Computed properties of AgInGa4Te8 (C2)

The starting structure is a guess, made by putting other elements into another crystal's structure, and relaxing or resizing it with learned potentials.

We optimised the atoms and lattice with plane-wave r2SCAN in VASP, keeping the symmetry. For comparison we relaxed it with PBEsol (VASP) and the machine-learned potential PET-MAD-S 1.6.

Computing times, on virtual CPUs of a shared AMD EPYC server
Method | k-points | One run
r2SCAN (VASP) | 4×4×3 | not given
r2SCAN (GPAW) | 4×4×3 | 12 min on 8 CPUs
PBEsol (VASP) | 4×4×3 | not given
r2SCAN+D4 (VASP) | 4×4×3 | not given
mBEEF (VASP) | 4×4×3 | not given
HSE06 (VASP) | 2×2×2 | not given
PET-MAD-S 1.6 | n/a | under 1 s on 1 CPU
One run is the wall time to compute the 14-atom cell from scratch, at fixed geometry with those k-points, plus any analysis of its bands, orbitals and charges, which differs between methods. Semilocal runs correct the energies, forces and stresses of HSE06 (VASP) for a coarse k-mesh, and a single run's time leaves them out.

data_AgInGa4Te8
_symmetry_space_group_name_H-M 'C2'
_symmetry_Int_Tables_number 5
_cell_length_a 8.736
_cell_length_b 11.893
_cell_length_c 8.742
_cell_angle_alpha 90
_cell_angle_beta 90.26
_cell_angle_gamma 90
loop_
_atom_site_label
_atom_site_fract_x
_atom_site_fract_y
_atom_site_fract_z
Ga1 0 0.512 0
Ga2 0 0.9868 0.5
Ga3 0.2382 0.7499 0.2463
Ag1 0 0.9972 0
In1 0 0.502 0.5
Te1 0.0052 0.3642 0.2353
Te2 0.4829 0.3617 0.2574
Te3 0.2322 0.1353 0.4892
Te4 0.2551 0.1359 0.009

In has 4 Te at 2.83 to 2.84 Å; Ga has 4 Te at 2.60 to 2.71 Å; Ag has 4 Te at 2.77 Å.

Formation energy (eV/atom): r2SCAN gives −0.400, PBEsol gives −0.263, PET-MAD-S 1.6 gives −0.417
Bulk modulus (GPa): PET-MAD-S 1.6 gives 29

At 0 K, PET-MAD-S 1.6 finds no imaginary vibration at the zone centre.